Relaxed structures from a DFT study of one Al atom on free-standing monolayer h-BN with a six-atom hole (one ring) whose 6 rim atoms each carry one H

They can include metastable forms and reference structures, such as a clean host or a free molecule. Learned potentials proposed many of the starting structures, and made any amorphous part.

A slab (AlB33H6N33, net moment 1 μB), relaxed in r2SCAN+rVV10:
73
Lattice="14.9964 0 0 -7.4982 12.9873 0 0 0 14" pbc="T T F"
H 1.524 0.875 5.87
H 13.505 0.874 5.888
B 2.551 1.469 6.016
B 12.477 1.469 6.028
H -5.782 12.031 5.995
H 5.814 12.032 6.012
N 3.772 0.734 6.103
N 11.256 0.734 6.114
H 0.016 1.947 6.111
N 2.525 2.893 6.083
N 12.503 2.893 6.09
N 0.016 2.953 6.098
B -1.235 3.621 6.103
B 1.267 3.621 6.1
B 3.772 3.619 6.143
B 11.256 3.619 6.147
N -1.237 5.063 6.135
N 1.269 5.063 6.133
N 6.267 0.73 6.208
N 8.76 0.73 6.212
B 5.024 1.454 6.163
B 7.514 1.453 6.211
B 10.004 1.454 6.169
N 5.019 2.895 6.165
N 7.514 2.895 6.204
N 10.009 2.895 6.169
B 6.267 3.618 6.194
B 8.761 3.618 6.195
N 3.767 5.059 6.17
N 6.265 5.058 6.205
N 8.763 5.058 6.205
N 11.261 5.059 6.171
B -2.484 5.78 6.165
B 0.016 5.78 6.153
B 2.516 5.78 6.165
B 5.015 5.779 6.195
B 7.514 5.78 6.222
B 10.013 5.779 6.194
N -2.481 7.22 6.193
N 0.016 7.222 6.188
N 2.513 7.221 6.195
N 5.012 7.219 6.207
N 7.514 7.221 6.248
N 10.016 7.219 6.203
B -3.73 7.938 6.207
B -1.233 7.942 6.202
B 1.264 7.942 6.203
B 3.761 7.938 6.211
B 6.261 7.939 6.24
B 8.767 7.939 6.236
N -3.724 9.378 6.214
N -1.231 9.385 6.221
N 1.263 9.385 6.224
N 3.756 9.378 6.222
B -4.974 10.094 6.208
B -2.479 10.106 6.217
B 0.016 10.107 6.227
B 2.511 10.106 6.223
B 5.005 10.094 6.218
H 7.514 11.302 6.222
N -4.93 11.519 6.16
N 4.962 11.519 6.172
N -2.475 11.551 6.213
N 0.016 11.551 6.233
N 2.506 11.551 6.22
B -3.721 12.271 6.155
B -1.23 12.273 6.22
B 1.261 12.273 6.223
B 3.752 12.271 6.165
N 6.257 9.379 6.274
N 8.771 9.379 6.267
B 7.515 10.065 6.456
Al 7.529 11.764 8.13

A slab (AlB33H6N33, net moment 1 μB), relaxed in r2SCAN+rVV10:
73
Lattice="14.9964 0 0 -7.4982 12.9873 0 0 0 14" pbc="T T F"
H 7.475 11.215 5.625
B 7.496 10.151 6.182
H 5.797 12.015 6.163
B 3.718 7.943 6.342
B 8.731 7.961 6.344
N -3.758 9.386 6.345
N 3.707 9.381 6.285
N 6.22 9.401 6.317
N 8.736 9.393 6.27
B -5.007 10.106 6.315
B 2.465 10.113 6.337
B 4.945 10.097 6.26
N 4.929 11.522 6.3
N 3.732 0.744 6.431
N 6.23 0.74 6.423
N 8.723 0.739 6.414
N 11.221 0.742 6.392
H 13.48 0.874 6.415
B 4.984 1.463 6.433
B 7.475 1.462 6.425
B 9.966 1.464 6.412
B 12.447 1.476 6.416
N 4.981 2.905 6.439
N 7.476 2.905 6.43
N 9.972 2.904 6.425
N 12.467 2.9 6.438
B 3.734 3.628 6.441
B 6.229 3.627 6.431
B 8.723 3.628 6.425
B 11.218 3.629 6.428
N -1.275 5.072 6.429
N 1.231 5.072 6.433
N 3.73 5.069 6.42
N 6.228 5.07 6.419
N 8.724 5.069 6.415
N 11.222 5.069 6.419
B -2.522 5.79 6.412
B -0.022 5.789 6.42
B 2.477 5.788 6.411
B 4.978 5.788 6.404
B 7.477 5.791 6.404
B 9.975 5.792 6.405
N -2.519 7.229 6.389
N -0.022 7.231 6.396
N 2.474 7.228 6.377
N 4.975 7.232 6.369
N 7.475 7.234 6.374
N 9.977 7.232 6.377
B -3.766 7.95 6.367
B 6.225 7.943 6.36
B -1.271 7.952 6.388
B 1.224 7.95 6.377
N -1.268 9.394 6.383
N 1.222 9.393 6.364
B -2.517 10.115 6.372
B -0.025 10.116 6.383
N -4.966 11.525 6.361
N -2.512 11.56 6.388
N -0.022 11.56 6.396
N 2.471 11.559 6.371
H -5.844 12.014 6.381
B -3.766 12.277 6.395
B -1.27 12.282 6.404
B 1.222 12.283 6.397
B 3.714 12.282 6.358
H 1.474 0.877 6.464
B 2.509 1.476 6.453
H -0.019 1.96 6.5
N 2.487 2.902 6.458
N -0.021 2.964 6.48
B -1.272 3.631 6.451
B 1.23 3.631 6.46
Al 6.526 10.442 8.375

A slab (AlB33H6N33, net moment 1 μB), relaxed in r2SCAN+rVV10:
73
Lattice="14.9964 0 0 -7.4982 12.9873 0 0 0 14" pbc="T T F"
H 13.477 0.867 5.879
H 7.488 11.24 5.87
B 12.448 1.459 6.024
H -0.031 1.948 6.012
B 7.486 10.054 6.016
H -5.827 11.989 6.004
N 11.228 0.724 6.084
N 12.475 2.884 6.12
B 6.234 7.922 6.145
N 3.732 9.368 6.127
N 6.24 9.365 6.077
N 8.733 9.364 6.111
B 2.485 10.095 6.149
B 4.98 10.091 6.087
N 2.479 11.538 6.13
N 4.933 11.508 6.074
H 5.804 12.011 6.081
B 3.729 12.257 6.091
N 6.238 0.715 6.217
N 8.732 0.717 6.178
H 1.452 0.84 6.223
B 4.99 1.437 6.25
B 7.484 1.437 6.207
B 9.976 1.44 6.151
N -0.012 2.942 6.176
N 7.483 2.88 6.221
N 9.98 2.882 6.18
B -1.269 3.613 6.173
B 1.244 3.617 6.224
B 3.738 3.606 6.249
B 6.234 3.601 6.237
B 8.73 3.602 6.21
B 11.225 3.607 6.18
N 3.737 5.048 6.215
N 6.234 5.043 6.218
N 8.732 5.043 6.221
N 11.23 5.046 6.227
N -1.268 5.052 6.231
N 1.239 5.056 6.229
B -2.516 5.769 6.237
B -0.014 5.771 6.232
B 2.488 5.772 6.218
B 4.985 5.765 6.203
B 7.483 5.762 6.207
B 9.981 5.765 6.227
N -2.513 7.209 6.247
N -0.014 7.212 6.232
N 2.486 7.212 6.199
N 4.985 7.206 6.173
N 7.485 7.204 6.174
N 9.984 7.205 6.223
B -3.762 7.927 6.234
B -1.262 7.931 6.239
B 1.237 7.932 6.208
B 3.735 7.93 6.165
B 8.735 7.92 6.173
N -3.758 9.366 6.226
N -1.261 9.372 6.231
N 1.236 9.373 6.191
B -5.005 10.084 6.165
B -2.509 10.092 6.229
B -0.012 10.094 6.208
N -4.958 11.508 6.17
N -2.501 11.534 6.227
N -0.011 11.537 6.201
B -3.746 12.259 6.22
B -1.257 12.259 6.218
B 1.235 12.259 6.168
N 3.746 0.713 6.279
N 2.489 2.89 6.28
N 4.986 2.881 6.262
B 2.522 1.458 6.462
Al 1.047 0.601 8.13

A slab (AlB33H6N33, net moment 1 μB), relaxed in r2SCAN+rVV10:
73
Lattice="14.9964 0 0 -7.4982 12.9873 0 0 0 14" pbc="T T F"
H 1.518 0.863 5.9
H 7.51 11.239 5.872
B 2.547 1.457 6.036
H 0.031 1.946 6.018
B 7.511 10.052 6.017
H 5.827 11.988 5.985
N 3.767 0.722 6.097
N 2.521 2.882 6.119
B 8.762 7.92 6.144
N -3.733 9.366 6.137
N 6.263 9.363 6.101
N 8.756 9.363 6.087
B -4.981 10.089 6.105
B 5.004 10.083 6.15
N -4.934 11.506 6.106
N -2.48 11.536 6.139
H -5.805 12.009 6.122
B -3.73 12.255 6.11
N 6.264 0.715 6.172
N 8.757 0.713 6.199
H 13.544 0.838 6.219
B 5.02 1.439 6.15
B 7.512 1.436 6.193
B 10.005 1.435 6.232
N 0.012 2.94 6.176
N 5.016 2.881 6.171
N 7.513 2.879 6.204
N 10.01 2.879 6.246
B -1.244 3.615 6.219
B 1.268 3.612 6.169
B 3.771 3.606 6.171
B 6.266 3.6 6.195
B 8.762 3.599 6.22
B 11.258 3.604 6.238
N 3.765 5.045 6.211
N 6.263 5.042 6.203
N 8.761 5.042 6.205
N 11.259 5.046 6.206
N -1.239 5.055 6.222
N 1.267 5.051 6.221
B -2.489 5.77 6.212
B 0.013 5.77 6.223
B 2.515 5.768 6.222
B 5.015 5.763 6.21
B 7.513 5.76 6.193
B 10.011 5.764 6.195
N -2.487 7.21 6.196
N 0.013 7.21 6.223
N 2.512 7.208 6.23
N 5.012 7.204 6.205
N 7.511 7.203 6.164
N 10.011 7.205 6.171
B -3.735 7.928 6.167
B -1.237 7.931 6.203
B 1.262 7.929 6.225
B 3.761 7.925 6.216
B 6.261 7.919 6.161
N -1.236 9.372 6.189
N 1.26 9.37 6.217
N 3.758 9.365 6.208
B -2.486 10.093 6.156
B 0.011 10.093 6.2
B 2.508 10.091 6.212
N 0.011 11.535 6.192
N 2.501 11.533 6.208
N 4.957 11.507 6.151
B -1.236 12.258 6.166
B 1.256 12.257 6.203
B 3.745 12.257 6.201
N 11.25 0.711 6.26
N 12.507 2.888 6.273
B 12.472 1.456 6.452
Al 13.932 0.587 8.128

A slab (AlB33H6N33, net moment 1 μB), relaxed in r2SCAN+rVV10:
73
Lattice="14.9964 0 0 -7.4982 12.9873 0 0 0 14" pbc="T T F"
H -0.019 3.145 5.82
Al 0.489 0.875 6.321
N 0.016 2.926 6.826
B 1.285 3.641 7.249
B -1.268 3.6 7.28
B 2.445 1.423 7.364
N 2.48 2.902 7.393
N -1.254 5.029 7.405
N 1.25 5.059 7.413
B -0.003 5.771 7.439
N 3.715 0.7 7.503
B 4.964 1.417 7.516
N 4.982 2.868 7.512
N 7.487 2.866 7.549
N 9.995 2.868 7.545
N 12.507 2.869 7.463
B 3.739 3.599 7.491
B 6.233 3.584 7.55
B 11.239 3.592 7.502
N 3.743 5.042 7.544
N 11.243 5.03 7.51
B -2.509 5.755 7.509
B 2.504 5.772 7.536
N -0.006 7.201 7.537
N 6.229 0.703 7.555
N 8.738 0.705 7.582
B 7.48 1.422 7.557
B 9.987 1.425 7.585
B 8.737 3.586 7.556
N 6.24 5.028 7.593
N 8.741 5.027 7.581
B 7.489 5.746 7.626
B 4.994 5.756 7.606
B 9.988 5.75 7.579
N -2.502 7.191 7.579
N 2.495 7.206 7.617
N 9.993 7.187 7.647
B -3.754 7.912 7.644
B -1.257 7.923 7.58
B 1.246 7.927 7.6
N -1.255 9.36 7.618
N 1.243 9.364 7.641
B -2.507 10.084 7.648
B -0.007 10.086 7.624
N -2.503 11.524 7.624
N -0.007 11.527 7.613
B -3.758 12.25 7.631
B -1.261 12.247 7.59
B 1.241 12.248 7.627
N 11.247 0.716 7.671
B 12.473 1.448 7.71
N 4.993 7.195 7.677
N 7.492 7.186 7.704
B 3.745 7.923 7.685
B 6.243 7.909 7.738
B 8.743 7.904 7.728
N -3.75 9.348 7.693
N 3.741 9.359 7.739
B 2.494 10.087 7.692
N 2.489 11.53 7.69
H 5.822 11.998 7.73
B 3.744 12.247 7.721
N 6.248 9.348 7.839
N 8.742 9.342 7.84
B -4.998 10.071 7.778
B 4.992 10.08 7.793
N -4.952 11.487 7.766
N 4.947 11.499 7.773
H -5.831 11.975 7.83
H 13.496 0.911 8.017
H 1.457 0.956 8.018
B 7.496 10.032 7.958
H 7.496 11.206 8.18

A slab (AlB33H6N33, net moment 1 μB), relaxed in r2SCAN+rVV10:
73
Lattice="14.9964 0 0 -7.4982 12.9873 0 0 0 14" pbc="T T F"
Al 13.935 0.584 5.84
B 12.471 1.456 7.51
N 11.249 0.711 7.702
H 13.543 0.839 7.745
B 10.004 1.435 7.744
N 10.009 2.879 7.734
N 12.506 2.889 7.692
B 11.257 3.605 7.738
N 8.757 0.713 7.789
B 7.511 1.436 7.813
N 0.012 2.94 7.798
N 7.512 2.879 7.8
B -1.245 3.615 7.752
B 1.267 3.611 7.822
B 3.77 3.606 7.841
B 6.265 3.6 7.816
B 8.761 3.599 7.775
N 3.765 5.045 7.789
N 6.263 5.042 7.804
N 8.761 5.042 7.799
N 11.259 5.046 7.783
N -1.24 5.055 7.758
N 1.267 5.051 7.767
B -2.489 5.77 7.779
B 0.013 5.77 7.762
B 2.515 5.768 7.77
B 5.014 5.763 7.792
B 7.513 5.761 7.816
B 10.01 5.764 7.81
N -2.487 7.21 7.81
N 0.012 7.211 7.768
N 2.512 7.208 7.757
N 5.012 7.204 7.791
B -1.238 7.931 7.801
B 1.261 7.93 7.763
B 3.761 7.925 7.772
B 6.261 7.919 7.845
N -1.237 9.372 7.827
N 1.26 9.371 7.771
N 3.757 9.365 7.772
B 0.011 10.093 7.803
B 2.508 10.091 7.768
B 5.004 10.083 7.831
N 0.01 11.536 7.814
N 2.5 11.533 7.766
N 4.958 11.507 7.811
B 1.256 12.257 7.785
B 3.745 12.257 7.763
N 6.264 0.715 7.854
B 5.019 1.439 7.886
N 2.52 2.882 7.894
N 5.015 2.881 7.85
N 7.511 7.203 7.852
N 10.01 7.205 7.853
B -3.736 7.928 7.859
B 8.761 7.92 7.888
N -3.733 9.366 7.911
N 6.262 9.363 7.902
B -2.486 10.093 7.885
N -2.48 11.537 7.911
B -1.236 12.258 7.861
N 3.767 0.723 7.961
B 2.546 1.458 8.002
H 0.029 1.945 7.954
N 8.756 9.363 7.966
B -4.98 10.088 7.967
B 7.508 10.052 8.013
N -4.933 11.505 8.002
H -5.803 12.008 8.008
H 5.827 11.989 7.976
B -3.729 12.256 7.965
H 1.515 0.868 8.141
H 7.505 11.239 8.16

A slab (AlB33H6N33, net moment 1 μB), relaxed in r2SCAN+rVV10:
73
Lattice="14.9964 0 0 -7.4982 12.9873 0 0 0 14" pbc="T T F"
Al 1.729 2.083 5.622
N 11.221 0.711 7.523
H 13.483 0.848 7.52
B 9.965 1.428 7.542
B 12.444 1.441 7.537
N 9.97 2.87 7.548
N 6.229 9.353 7.538
B 4.97 10.077 7.527
H 7.476 11.243 7.541
N 2.469 11.526 7.549
N 4.921 11.494 7.491
H 5.792 11.994 7.467
B 3.718 12.244 7.518
N 6.224 0.702 7.615
N 8.72 0.705 7.559
B 7.47 1.424 7.58
N 4.971 2.868 7.622
N 7.471 2.868 7.571
N 12.468 2.869 7.571
B -1.28 3.6 7.615
B 3.733 3.596 7.639
B 6.222 3.588 7.589
B 8.718 3.59 7.557
B 11.214 3.595 7.56
N -1.276 5.039 7.611
N 3.724 5.034 7.631
N 6.222 5.03 7.577
N 8.721 5.031 7.558
N 11.221 5.034 7.567
B -2.527 5.758 7.587
B 4.975 5.753 7.595
B 7.472 5.75 7.563
B 9.97 5.754 7.564
N -2.523 7.197 7.597
N -0.025 7.203 7.631
N 2.476 7.202 7.623
N 4.974 7.193 7.579
N 7.473 7.192 7.56
N 9.973 7.193 7.573
B -3.773 7.917 7.593
B -1.274 7.921 7.613
B 1.226 7.923 7.62
B 3.725 7.919 7.587
B 6.224 7.91 7.558
B 8.724 7.911 7.568
N -3.768 9.354 7.615
N -1.27 9.36 7.615
N 1.226 9.362 7.598
N 3.722 9.356 7.559
N 8.72 9.354 7.575
B 7.475 10.048 7.55
B -5.016 10.081 7.614
B -2.52 10.08 7.629
B -0.023 10.083 7.606
B 2.474 10.083 7.568
N -0.021 11.525 7.6
H -5.828 12.012 7.644
B -1.269 12.245 7.627
B 1.223 12.247 7.569
N 3.733 0.696 7.733
B 4.97 1.416 7.653
N -0.014 2.928 7.677
N 2.468 2.871 7.682
B 1.227 3.627 7.731
N 1.228 5.057 7.709
B -0.027 5.766 7.654
B 2.479 5.766 7.657
N -4.965 11.496 7.656
N -2.508 11.52 7.656
B -3.757 12.241 7.692
B 2.456 1.392 7.82
H -0.009 1.93 7.815
H 1.524 0.881 8.378

A slab (AlB33H6N33, net moment 1 μB), relaxed in r2SCAN+rVV10:
73
Lattice="14.9964 0 0 -7.4982 12.9873 0 0 0 14" pbc="T T F"
Al 1.07 0.595 5.903
B 2.517 1.465 7.587
N 3.74 0.721 7.78
N 6.233 0.723 7.819
N 8.726 0.725 7.813
H 1.445 0.848 7.818
B 4.985 1.445 7.799
B 7.478 1.446 7.81
B 9.97 1.449 7.824
N 2.482 2.898 7.764
N 4.98 2.889 7.781
N 7.477 2.889 7.798
N 9.974 2.891 7.809
N -0.019 2.952 7.845
B -1.275 3.622 7.831
B 1.238 3.625 7.806
B 3.732 3.615 7.79
B 6.228 3.609 7.79
B 8.724 3.611 7.794
B 11.219 3.616 7.81
N -1.274 5.061 7.776
N 1.233 5.065 7.792
N 3.731 5.056 7.809
N 6.228 5.052 7.796
N 8.726 5.052 7.783
N 11.224 5.055 7.772
B -2.522 5.778 7.766
B -0.02 5.78 7.78
B 2.482 5.78 7.797
B 4.979 5.774 7.806
B 7.477 5.771 7.796
B 9.975 5.773 7.774
N -2.519 7.218 7.759
N -0.02 7.221 7.773
N 2.48 7.22 7.798
N 4.979 7.215 7.812
N 7.478 7.213 7.816
N 9.978 7.214 7.779
B -3.768 7.935 7.773
B -1.268 7.94 7.769
B 1.23 7.941 7.788
B 3.729 7.938 7.815
B 6.228 7.931 7.83
B 8.729 7.929 7.821
N -3.764 9.375 7.79
N -1.267 9.381 7.78
N 1.23 9.382 7.795
N 3.726 9.377 7.829
B -2.514 10.101 7.793
B -0.018 10.103 7.792
B 2.479 10.103 7.816
B 4.974 10.1 7.847
N -2.507 11.543 7.809
N -0.017 11.546 7.805
N 2.474 11.547 7.828
N 4.928 11.517 7.828
H 5.799 12.02 7.804
B -3.751 12.267 7.828
B -1.263 12.268 7.809
B 1.229 12.268 7.817
B 3.724 12.266 7.842
N 11.223 0.732 7.863
B 12.443 1.466 7.932
N 12.468 2.892 7.864
N 6.233 9.374 7.874
N 8.727 9.373 7.885
B -5.011 10.093 7.853
N -4.963 11.517 7.872
H -0.038 1.958 8.008
B 7.479 10.063 7.954
H -5.832 11.996 8.046
H 13.472 0.871 8.062
H 7.477 11.25 8.097

A slab (AlB33H6N33, net moment 1 μB), relaxed in r2SCAN+rVV10:
73
Lattice="14.9964 0 0 -7.4982 12.9873 0 0 0 14" pbc="T T F"
Al 1.699 2.094 5.627
N 6.218 9.352 7.549
B 7.465 10.046 7.542
H 7.466 11.241 7.522
H 5.782 11.993 7.541
N 6.214 0.7 7.624
N 8.71 0.703 7.607
N 11.21 0.71 7.606
H 13.472 0.845 7.637
B 4.959 1.415 7.649
B 7.459 1.422 7.608
B 9.955 1.426 7.607
B 12.433 1.44 7.631
N 4.96 2.866 7.623
N 7.46 2.866 7.598
N 9.959 2.868 7.609
N 12.457 2.868 7.648
B 3.722 3.594 7.639
B 6.211 3.586 7.6
B 8.708 3.588 7.596
B 11.204 3.593 7.623
N 3.713 5.032 7.635
N 6.212 5.028 7.586
N 8.711 5.029 7.586
N 11.21 5.032 7.615
B 7.462 5.748 7.577
B -2.538 5.756 7.63
B 4.965 5.752 7.6
B 9.96 5.752 7.594
N -2.534 7.195 7.624
N 2.466 7.2 7.639
N 4.963 7.191 7.588
N 7.463 7.19 7.565
N 9.963 7.191 7.586
B -3.783 7.915 7.604
B -1.285 7.92 7.636
B 1.215 7.921 7.643
B 3.715 7.917 7.603
B 6.213 7.908 7.566
B 8.714 7.909 7.568
N -3.779 9.352 7.609
N -1.281 9.358 7.63
N 1.215 9.36 7.626
N 3.711 9.354 7.588
N 8.71 9.352 7.56
B -5.027 10.079 7.591
B -2.53 10.079 7.628
B -0.033 10.081 7.629
B 2.464 10.081 7.605
B 4.959 10.076 7.562
N -4.975 11.495 7.616
N -2.519 11.518 7.648
N -0.031 11.523 7.626
N 2.459 11.525 7.602
N 4.911 11.493 7.557
H -5.838 12.011 7.593
B -1.279 12.243 7.636
B 1.213 12.245 7.613
B 3.708 12.242 7.588
N 3.722 0.694 7.716
N -0.025 2.927 7.719
N 2.457 2.869 7.683
B -1.291 3.599 7.673
N -1.287 5.037 7.658
N 1.218 5.056 7.731
B -0.037 5.765 7.686
B 2.468 5.765 7.67
N -0.035 7.201 7.658
B -3.767 12.239 7.669
B 2.445 1.388 7.812
B 1.217 3.626 7.752
H -0.017 1.928 7.854
H 1.517 0.872 8.373

A slab (B33H6N33), relaxed in r2SCAN+rVV10:
72
Lattice="14.9964 0 0 -7.4982 12.9873 0 0 0 14" pbc="T T F"
N 3.732 0.744 7.01
N 6.229 0.738 7.002
N 8.723 0.738 6.992
N 11.22 0.744 6.986
H 1.473 0.879 7.007
H 13.479 0.879 6.98
B 2.509 1.477 7.008
B 4.984 1.462 7.006
B 7.476 1.46 6.997
B 9.967 1.462 6.989
B 12.443 1.477 6.984
H -0.022 1.962 6.997
N 2.485 2.902 7.006
N 4.98 2.904 7.005
N 7.476 2.902 6.997
N 9.972 2.904 6.989
N 12.466 2.902 6.988
N -0.022 2.966 6.997
B -1.274 3.633 6.993
B 1.229 3.633 7.002
B 3.734 3.628 7.006
B 6.229 3.624 7.001
B 8.723 3.624 6.993
B 11.218 3.628 6.989
N -1.276 5.074 6.995
N 1.231 5.074 7.002
N 3.729 5.068 7.004
N 6.227 5.065 7
N 8.725 5.066 6.995
N 11.222 5.068 6.992
B -2.523 5.791 6.994
B -0.022 5.791 6.999
B 2.479 5.791 7.003
B 4.978 5.787 7.002
B 7.476 5.785 6.998
B 9.974 5.787 6.995
N -2.521 7.231 6.997
N -0.022 7.233 6.998
N 2.477 7.231 7
N 4.976 7.227 7.001
N 7.476 7.226 7
N 9.976 7.227 6.998
B -3.769 7.949 6.999
B 3.725 7.949 6.999
B 6.225 7.943 7
B 8.727 7.943 7.001
B -1.271 7.953 6.998
B 1.227 7.952 6.998
N -3.766 9.388 7.004
N -1.27 9.394 6.999
N 1.226 9.394 6.996
N 3.722 9.388 6.996
N 6.23 9.388 7.001
N 8.722 9.388 7.006
B -5.013 10.11 7.009
B -2.519 10.115 7.003
B -0.022 10.116 6.997
B 2.474 10.115 6.994
B 4.969 10.11 6.997
B 7.476 10.08 7.005
H 7.476 11.276 7.009
N -4.965 11.527 7.016
N 4.921 11.527 6.994
N -2.513 11.559 7.005
N -0.022 11.559 6.996
N 2.468 11.559 6.991
H -5.835 12.03 7.02
H 5.79 12.03 6.996
B -3.762 12.278 7.011
B -1.269 12.281 7.001
B 1.224 12.281 6.993
B 3.718 12.278 6.99
